Relaxed surfaces of InBiO4 (P21/c)

Miller indices refer to the conventional cell with roughly a = 5.8 Å, b = 4.9 Å, c = 5.8 Å, beta = 111.5°. A slab's termination, or an adsorbate's site, needn't be the most stable one. Unless it was free, the lattice is the bulk crystal's, which may come from another functional.

A (11-1) slab (6 Bi, 6 In and 24 O atoms), relaxed in r2SCAN+rVV10:
36
Lattice="6.5667 0 0 3.2415 6.8882 0 0 0 24.0654" pbc="T T F"
O 1.69 3.136 7.219
O 4.864 3.443 7.263
O 3.246 5.616 8.177
O 6.593 5.657 8.157
O 6.521 1.3 8.499
Bi 3.249 3.453 8.46
In 6.588 3.476 8.456
In 1.657 0.018 8.624
Bi 8.196 6.869 8.633
O 3.346 1.308 8.72
O 4.899 3.663 9.938
O 8.274 3.684 9.888
O 8.235 6.673 10.669
O 4.868 6.779 10.716
O 6.565 2.058 11.774
O 3.35 2.121 11.91
Bi 0.042 0.001 12.033
In 3.325 0.001 12.033
In 1.663 3.445 12.033
Bi 4.946 3.445 12.033
O 6.542 4.77 12.156
O 3.326 4.833 12.291
O 5.024 0.111 13.35
O 1.657 0.217 13.396
O 4.993 3.227 14.127
O 1.618 3.207 14.177
O 6.546 5.583 15.346
Bi 1.696 0.021 15.432
In 8.235 6.873 15.442
In 3.304 3.415 15.61
Bi 6.642 3.438 15.605
O 3.371 5.59 15.567
O 3.299 1.234 15.908
O 6.646 1.275 15.888
O 5.028 3.447 16.802
O 8.202 3.755 16.846

A (10-1) slab (6 Bi, 6 In and 24 O atoms), relaxed in r2SCAN+rVV10:
36
Lattice="4.8711 0 0 0 6.5667 0 0 0 28.4802" pbc="T T F"
O 3.131 0.04 6.975
O 3.318 3.22 7.03
Bi 2.517 1.65 8.036
In 2.539 4.889 8.049
O 1.35 3.21 8.836
O 1.325 6.563 8.865
O 3.801 1.563 9.67
O 3.911 4.941 9.654
In 0.031 3.237 10.523
Bi 0.05 6.524 10.527
O 1.01 1.552 11.415
O 1.109 4.902 11.391
O 3.438 3.274 12.104
O 3.548 6.477 12.131
In 2.477 1.578 13.002
Bi 2.479 4.861 13
O 1.417 3.248 13.878
O 1.513 6.447 13.894
O 3.949 1.615 14.586
O 3.853 4.814 14.602
Bi 0.043 3.201 15.48
In 0.042 6.483 15.478
O 1.112 1.585 16.349
O 1.003 4.788 16.376
O 3.545 3.16 17.089
O 3.446 6.51 17.065
Bi 2.486 1.538 17.953
In 2.466 4.825 17.957
O 1.475 3.121 18.826
O 1.365 6.499 18.81
O 3.761 1.498 19.615
O 3.786 4.852 19.644
In 0.103 3.173 20.432
Bi 0.082 6.411 20.444
O 0.695 1.455 21.506
O 0.883 4.842 21.451

A (010) slab (6 Bi, 6 In and 24 O atoms), relaxed in r2SCAN+rVV10:
36
Lattice="5.8504 0 0 2.212 5.4666 0 0 0 28.6717" pbc="T T F"
O 1.455 0.918 7.083
O 5.346 3.644 7.06
Bi 5.096 5.371 8.095
In 6.867 2.69 8.157
O 6.939 4.762 8.909
O 2.906 1.925 8.997
O 3.963 4.635 9.673
O 5.744 1.972 9.797
Bi 3.983 2.709 10.607
In 8.037 5.452 10.623
O 2.28 3.487 11.473
O 4.062 0.812 11.553
O 5.161 3.551 12.144
O 1.19 0.754 12.226
In 6.913 2.715 13.09
Bi 5.099 5.447 13.097
O 2.81 1.878 14.043
O 6.799 4.673 13.967
O 3.916 4.611 14.629
O 5.693 1.94 14.705
Bi 3.993 2.714 15.574
In 8.019 5.448 15.582
O 2.296 3.488 16.445
O 4.055 0.818 16.528
O 5.168 3.545 17.118
O 1.174 0.754 17.199
In 6.931 2.719 18.049
Bi 5.089 5.442 18.065
O 6.85 4.705 18.874
O 2.857 1.901 18.998
O 4.012 4.659 19.675
O 5.833 2.029 19.763
In 7.973 5.423 20.515
Bi 3.99 2.638 20.577
O 4.24 0.911 21.612
O 2.561 3.651 21.589

A (001) slab (4 Bi, 4 In and 16 O atoms), relaxed in r2SCAN+rVV10:
24
Lattice="4.8711 0 0 0 5.8504 0 0 0 24.4516" pbc="T T F"
O 1.648 1.051 7.245
O 0.863 4.005 7.171
In 0.169 2.32 8.132
Bi 2.255 5.182 8.089
O 3.3 3.486 8.787
O 3.953 0.523 8.86
O 1.51 5.078 10.036
O 0.872 2.103 10.113
Bi 4.815 0.392 10.821
In 2.474 3.317 10.834
O 4.022 4.527 11.626
O 3.352 1.575 11.717
O 0.916 0.316 12.735
O 1.586 3.215 12.825
Bi 2.379 1.499 13.631
In 0.038 4.426 13.617
O 3.308 5.639 14.338
O 3.946 2.664 14.416
O 1.518 1.369 15.591
O 0.864 4.256 15.664
In 2.604 5.422 16.319
Bi 4.69 2.56 16.363
O 4.084 0.84 17.206
O 3.298 3.737 17.281

A (11-1) slab (10 Bi, 10 In and 40 O atoms), relaxed in r2SCAN+rVV10 with the first 18 atoms held:
60
Lattice="6.5667 0 0 3.2415 6.8882 0 0 0 30.9537" pbc="T T F"
O 3.341 4.804 12.112
O 8.277 6.882 13.329
O 1.647 0.081 13.391
O 5.003 3.366 14.118
O 8.182 3.453 14.18
O 6.551 5.531 15.397
Bi 1.704 0.002 15.477
In 4.988 0.002 15.477
O 3.278 1.298 15.469
In 3.325 3.446 15.477
Bi 6.609 3.446 15.477
O 3.373 5.593 15.484
O 6.666 1.36 15.556
O 5.035 3.438 16.774
O 8.214 3.526 16.835
O 4.94 0.01 17.624
O 5.003 6.811 17.562
O 3.31 2.088 18.841
O 1.69 3.195 7.132
O 4.865 3.48 7.197
O 3.249 5.594 8.232
O 6.595 5.63 8.201
O 6.525 1.28 8.396
Bi 3.247 3.435 8.388
In 6.591 3.45 8.385
In 1.658 0.001 8.62
O 3.341 1.295 8.589
Bi 8.197 6.862 8.623
O 1.707 3.577 9.831
O 4.907 3.542 9.876
O 8.234 6.756 10.659
O 4.875 6.853 10.708
O 6.579 2.064 11.89
O 3.356 2.124 12.008
Bi 4.954 3.438 11.965
In 1.669 3.455 11.974
O 6.539 4.757 12.042
Bi 3.295 6.877 12.047
In 6.567 6.885 12.062
In 0.083 0.006 18.892
Bi 3.355 0.015 18.907
O 6.678 2.135 18.912
O 3.295 4.768 18.946
In 4.981 3.437 18.979
Bi 1.696 3.454 18.988
O 6.638 4.828 19.064
O 1.775 0.038 20.245
O 4.983 0.136 20.295
O 1.744 3.35 21.078
O 4.944 3.314 21.122
In 1.751 0.002 22.334
Bi 5.021 0.03 22.33
O 3.31 5.596 22.364
In 6.626 3.442 22.569
Bi 3.403 3.456 22.565
O 6.692 5.612 22.558
O 3.401 1.298 22.721
O 6.622 1.262 22.753
O 1.786 3.411 23.756
O 4.96 3.697 23.822
